Relaxed structures: MoN on ZnS(110)

The contact is strained to fit the semiconductor's face, in one or more orientations, and the learned potential PET-MAD chose the terminations. DFT then relaxed each cell, with the semiconductor's middle held.

A periodic cell with two interfaces (Mo51N60S56Zn55), relaxed in r2SCAN:
222
Lattice="0 5.388 0 -15.2396 0 0 -5.992 0.1442 41.4504" pbc="T T T"
Zn -13.335 2.694 0
Zn -9.525 2.694 0
Zn -5.715 2.694 0
Zn -1.905 2.694 0
S -11.43 4.041 0
S -7.62 4.041 0
S -3.81 4.041 0
S 0 4.041 0
S -13.335 1.347 1.905
S -9.525 1.347 1.905
S -5.715 1.347 1.905
S -1.905 1.347 1.905
Zn -15.24 5.388 1.905
Zn -11.43 5.388 1.905
Zn -7.62 5.388 1.905
Zn -3.81 5.388 1.905
Zn -13.335 2.694 3.81
Zn -9.525 2.694 3.81
Zn -5.715 2.694 3.81
Zn -1.905 2.694 3.81
S -15.24 4.041 3.81
S -11.43 4.041 3.81
S -7.62 4.041 3.81
S -3.81 4.041 3.81
S -13.336 1.343 5.692
S -9.503 1.335 5.699
S -1.92 1.341 5.695
Zn -15.248 5.392 5.712
Zn -11.428 5.403 5.692
Zn -7.594 5.374 5.738
Zn -3.818 5.373 5.743
S -5.711 1.358 5.753
Zn -13.358 2.699 7.587
Zn -9.497 2.705 7.575
Zn -1.91 2.695 7.594
S -15.25 4.045 7.594
S -11.418 4.023 7.559
Zn -5.694 2.667 7.703
S -7.589 4.04 7.675
S -3.822 4.046 7.672
Zn -11.427 0.038 9.401
S -13.34 1.339 9.465
S -9.482 1.337 9.464
S -1.922 1.343 9.462
Zn -15.267 5.356 9.553
Zn -7.586 5.371 9.601
Zn -3.785 5.364 9.624
S -5.702 1.332 9.672
Zn -9.478 2.748 11.296
Zn -1.805 2.744 11.337
Zn -13.484 2.834 11.252
S -11.412 4.007 11.26
S -3.813 4.002 11.546
S -15.269 4.149 11.473
Zn -5.679 2.699 11.565
S -7.572 4.032 11.573
Zn -11.447 0.275 12.762
S -1.904 1.118 12.969
S -9.397 1.231 13.075
S -13.206 1.557 13.162
Zn -3.826 5.148 13.594
Zn -7.461 5.085 13.668
S -5.701 1.267 13.766
Mo -16.521 1.925 15.036
Mo -10.124 2.064 15.218
N -16.569 3.737 15.404
N -4.205 4.311 15.381
N -14.928 0.959 15.532
N -5.692 1.531 15.514
Mo -13.325 1.921 15.516
N -7.229 4.281 15.465
N -11.617 1.01 15.609
N -10.208 3.868 15.641
N -2.787 1.359 15.817
N -13.422 3.702 15.765
N -8.68 1.319 15.915
Mo -4.213 2.692 16.563
Mo -2.548 4.809 16.618
Mo -7.215 2.643 16.655
Mo -15.22 4.576 16.664
Mo -5.686 5.043 16.689
Mo -11.791 4.636 16.846
Mo -8.716 4.748 16.834
N -16.323 0.459 17.826
N -13.483 0.352 17.871
N -3.993 0.393 17.938
N -10.212 0.269 18.04
N -7.332 0.457 18.038
N -5.65 2.661 17.985
N -11.867 2.824 17.995
N -2.771 3.172 18.047
N -8.73 2.976 18.116
N -14.923 3.199 18.129
Mo -11.864 0.96 18.966
Mo -13.156 4.05 19.047
Mo -7.199 3.988 18.951
Mo -4.435 4.057 18.986
Mo -5.643 0.914 19.055
Mo -10.603 3.953 19.098
Mo -17.703 1.236 19.154
Mo -15.067 1.261 19.192
Mo -16.379 4.242 19.184
Mo -8.811 1.243 19.397
N -4.216 2.116 20.232
N -13.359 2.182 20.281
N -7.088 2.135 20.369
N -10.489 2.154 20.441
N -8.761 4.602 20.364
N -18.122 4.821 20.437
N -16.428 2.384 20.48
N -5.788 4.735 20.53
N -14.753 4.869 20.495
N -11.846 4.88 20.588
Mo -16.448 0.423 21.282
Mo -7.504 0.427 21.526
Mo -10.075 0.413 21.576
Mo -8.79 2.726 21.561
Mo -4.283 0.607 21.717
Mo -18.178 2.941 21.697
Mo -5.559 2.897 21.701
Mo -14.653 3.012 21.736
Mo -12.044 3.029 21.739
Mo -13.344 0.727 21.804
N -7.31 3.857 22.75
N -16.481 3.998 22.673
N -15.094 1.219 22.849
N -5.924 1.125 22.942
N -17.86 1.155 22.897
N -11.623 1.256 22.895
N -10.19 3.911 22.852
N -4.255 4.068 22.942
N -13.392 4.237 22.92
N -8.753 1.153 23.065
Mo -4.267 2.105 23.873
Mo -13.288 2.297 23.959
Mo -7.355 2.314 24.228
Mo -16.423 2.508 24.174
Mo -8.665 4.668 24.244
Mo -5.982 4.652 24.22
Mo -17.761 4.774 24.179
Mo -15.132 4.833 24.159
Mo -10.265 2.274 24.415
Mo -11.897 5.219 24.421
N -11.874 3.259 25.108
N -4.282 0.294 25.155
N -13.543 0.557 25.18
N -14.772 3.063 25.23
N -10.154 0.431 25.333
N -16.535 0.542 25.326
N -7.16 0.493 25.38
N -18.109 2.839 25.377
N -5.687 2.823 25.413
N -9.325 3.424 25.847
Mo -11.839 1.431 26.394
Mo -16.359 3.94 26.446
Mo -4.222 4.2 26.439
Mo -7.308 3.95 26.532
Mo -15.045 1.52 26.596
Mo -8.648 1.523 26.629
Mo -17.652 1.502 26.932
Mo -5.97 1.439 26.982
N -17.862 4.965 27.421
N -13.379 2.338 27.499
N -5.83 4.922 27.503
N -14.883 5.009 27.463
Mo -10.152 4.156 27.597
N -8.605 5.122 27.627
N -11.815 5.092 27.703
N -10.402 2.179 27.793
N -16.237 2.407 27.994
N -7.366 2.399 27.996
Mo -13.409 4.112 27.997
N -4.171 2.012 28.066
Mo -4.212 5.423 28.597
Zn -10.977 2.077 29.701
Zn -15.862 2.927 29.861
Zn -7.648 2.974 29.866
Zn -19.328 2.759 30.017
S -9.733 4.002 30.106
S -17.667 4.394 30.19
S -13.701 3.845 30.271
S -5.8 4.34 30.252
Zn -13.72 0.171 31.829
S -11.688 1.349 31.755
S -15.617 1.525 31.828
S -7.855 1.526 31.822
Zn -9.72 5.485 31.924
S -19.337 1.575 32.025
Zn -17.489 0.186 32.129
Zn -5.962 0.222 32.143
Zn -11.712 2.824 33.675
Zn -15.499 2.826 33.775
Zn -7.901 2.805 33.784
S -13.608 4.197 33.767
S -9.797 4.157 33.812
Zn -19.33 2.922 33.908
S -17.396 4.185 33.94
S -6.026 4.19 33.938
Zn -13.594 0.125 35.712
Zn -9.827 0.135 35.725
S -15.485 1.505 35.715
S -11.712 1.514 35.66
S -7.925 1.495 35.723
Zn -17.396 0.187 35.789
Zn -6.014 0.182 35.793
S -19.328 1.493 35.753
Zn -19.327 2.838 37.641
Zn -15.517 2.838 37.641
Zn -11.707 2.838 37.641
Zn -7.897 2.838 37.641
S -17.422 4.185 37.641
S -13.612 4.185 37.641
S -9.802 4.185 37.641
S -5.992 4.185 37.641
Zn -17.422 0.144 39.546
Zn -13.612 0.144 39.546
Zn -9.802 0.144 39.546
Zn -5.992 0.144 39.546
S -19.327 1.491 39.546
S -15.517 1.491 39.546
S -11.707 1.491 39.546
S -7.897 1.491 39.546

A periodic cell with two interfaces (Mo51N54S52Zn49), relaxed in r2SCAN:
206
Lattice="7.6198 5.388 0 -7.6198 5.388 0 -2.9343 -0.8174 38.5628" pbc="T T T"
Zn -1.905 2.694 0
Zn 1.905 2.694 0
S -3.81 4.041 0
S 0 4.041 0
S 3.81 4.041 0
Zn -1.905 8.082 0
Zn 1.905 8.082 0
S 0 9.429 0
S -1.905 1.347 1.905
Zn -7.62 5.388 1.905
Zn -3.81 5.388 1.905
Zn 0 5.388 1.905
Zn 3.81 5.388 1.905
S -5.715 6.735 1.905
S -1.905 6.735 1.905
S 1.905 6.735 1.905
Zn -1.905 2.694 3.81
Zn 1.905 2.694 3.81
S -3.81 4.041 3.81
S 0 4.041 3.81
S 3.81 4.041 3.81
Zn -1.905 8.082 3.81
Zn 1.905 8.082 3.81
S 0 9.429 3.81
S -1.901 1.342 5.708
Zn -7.623 5.368 5.73
Zn -3.808 5.363 5.734
Zn 0.02 5.394 5.712
Zn 3.797 5.399 5.712
S -5.712 6.714 5.69
S -1.907 6.72 5.7
S 1.906 6.758 5.738
Zn 1.917 2.713 7.533
Zn -1.895 2.71 7.582
S 0.014 4.052 7.63
S 3.815 4.056 7.629
Zn -1.899 8.092 7.564
S -3.811 4.028 7.656
Zn 1.893 8.029 7.728
S -0.001 9.437 7.652
S -5.7 6.679 9.412
S -1.922 1.349 9.492
Zn 0.108 5.498 9.489
Zn 3.713 5.511 9.489
S -1.881 6.715 9.474
Zn -7.633 5.392 9.592
Zn -3.806 5.36 9.57
S 1.911 6.843 9.687
Zn 1.978 2.931 10.925
Zn -1.74 8.446 10.92
Zn -1.956 2.964 11.06
S 0.05 3.982 11.388
S 3.888 4.045 11.369
S 0.134 9.507 11.483
S -3.641 4.299 11.636
N 1.871 3.718 13.74
N 3.331 6.234 13.659
Mo -4.449 3.015 13.813
Mo 1.294 5.832 13.814
N 1.007 7.946 13.775
N -2.306 3.151 13.92
Mo 3.943 4.236 13.931
N -0.862 5.659 13.908
N -3.155 7.38 13.868
N -1.718 9.907 13.889
Mo -0.171 3.603 13.993
Mo -7.328 4.684 14.014
N -5.137 5.032 13.975
Mo -3 5.207 14.018
Mo -1.114 7.887 14.102
N 0.306 1.337 14.165
Mo -5.244 7.167 14.211
Mo 3.416 6.128 15.628
Mo -2.558 2.977 15.812
Mo 1.26 7.702 15.798
Mo 1.81 3.686 15.898
Mo -4.68 4.762 15.916
Mo -0.348 5.324 15.863
Mo -3.281 7.07 15.97
Mo -1.445 9.678 15.954
N -0.31 3.242 16.118
N 3.997 3.994 16.148
N -1.036 7.513 16.087
N -2.116 0.974 16.223
N -6.874 4.445 16.186
N -2.586 5.075 16.217
Mo -0.008 1.053 16.274
N -5.403 6.955 16.255
N -4.485 2.794 16.572
N 1.592 5.874 16.567
N -0.599 5.496 17.935
N 1.85 3.753 18.225
N -4.737 4.933 18.243
N -3.198 7.258 18.246
N -1.382 9.537 18.226
Mo -6.884 4.765 18.338
Mo -1.938 0.866 18.372
N 0.099 1.469 18.43
N -2.316 3.028 18.415
N 1.006 7.994 18.436
Mo 4.138 4.045 18.453
Mo -2.557 5.142 18.532
N 3.559 6.083 18.463
Mo -5.4 6.92 18.452
Mo -4.463 2.751 18.592
Mo 1.501 5.884 18.618
Mo -1.03 7.41 18.57
Mo -0.211 3.627 18.684
Mo -5.157 5.077 20.303
Mo -3.709 7.562 20.305
Mo -1.745 9.926 20.338
Mo -2.768 3.337 20.44
Mo 1.659 3.815 20.398
N -7.194 4.596 20.517
Mo 3.226 6.377 20.506
Mo 0.598 7.798 20.458
N -2.261 1.205 20.56
N 3.782 4.242 20.552
N -3.055 5.48 20.614
N -5.752 7.096 20.582
N -1.495 7.77 20.589
N -0.494 3.508 20.719
Mo -0.228 1.222 20.797
N -4.878 3.019 20.751
Mo -0.955 5.69 20.802
N 1.239 5.825 20.905
N -1.725 9.851 22.548
N -5.052 4.94 22.598
N -3.615 7.51 22.565
N -2.599 3.295 22.661
N 1.686 3.756 22.703
Mo -7.171 4.856 22.788
N 3.271 6.175 22.775
N 0.754 7.962 22.751
N -0.129 1.53 22.863
Mo -4.616 2.718 22.881
Mo -2.929 5.475 22.854
Mo -5.689 6.904 22.92
Mo -1.551 7.621 22.903
Mo -2.183 1.099 23.007
Mo 3.852 4.283 22.965
N -0.918 5.678 23.006
Mo 1.038 5.755 23
Mo -0.366 3.628 23.068
Mo -5.422 5.046 24.683
N -7.434 4.606 24.763
N -5.58 7.141 24.825
Mo -3.368 7.572 24.764
Mo 0.936 7.895 24.804
Mo -2.939 3.491 24.896
N 3.49 4.138 24.883
N -3.27 5.46 24.897
N -1.259 7.794 24.881
Mo -2.024 9.729 24.871
N -2.047 1.237 24.955
N -4.774 2.922 24.952
N -0.617 3.383 24.963
Mo 1.367 4.001 24.971
N 1.148 5.869 25.109
Mo -1.177 2.079 26.4
S -2.768 8.711 27.074
S -6.673 3.148 27.296
S 0.89 3.145 27.252
S -2.979 3.259 27.34
Zn -1.02 7.408 27.467
Zn -4.82 2.006 27.733
S -1.042 0.671 28.754
S -4.817 6.05 28.901
Zn 4.781 4.587 29.037
Zn 0.829 4.468 29.08
Zn -6.712 4.813 29.055
S -1.019 5.872 29.121
Zn -3.03 4.731 29.229
S 2.779 5.76 29.211
Zn -1.045 1.849 30.818
S -6.75 3.293 30.906
Zn -4.824 7.232 30.86
S -2.908 8.618 30.93
Zn -4.876 1.898 31.019
S -2.947 3.205 30.975
S 0.865 3.169 30.99
Zn -1 7.3 30.984
S -1.036 0.546 32.799
Zn -6.742 4.594 32.849
Zn 0.863 4.553 32.849
Zn 4.697 4.57 32.839
S -4.831 5.935 32.837
Zn -2.941 4.58 32.863
S -1.024 5.917 32.856
S 2.768 5.902 32.875
Zn -4.839 1.877 34.753
Zn -1.029 1.877 34.753
S -6.744 3.224 34.753
S -2.934 3.224 34.753
S 0.876 3.224 34.753
Zn -4.839 7.265 34.753
Zn -1.029 7.265 34.753
S -2.934 8.612 34.753
S -1.029 0.53 36.658
Zn -6.744 4.571 36.658
Zn -2.934 4.571 36.658
Zn 0.876 4.571 36.658
Zn 4.685 4.571 36.658
S -4.839 5.918 36.658
S -1.029 5.918 36.658
S 2.781 5.918 36.658
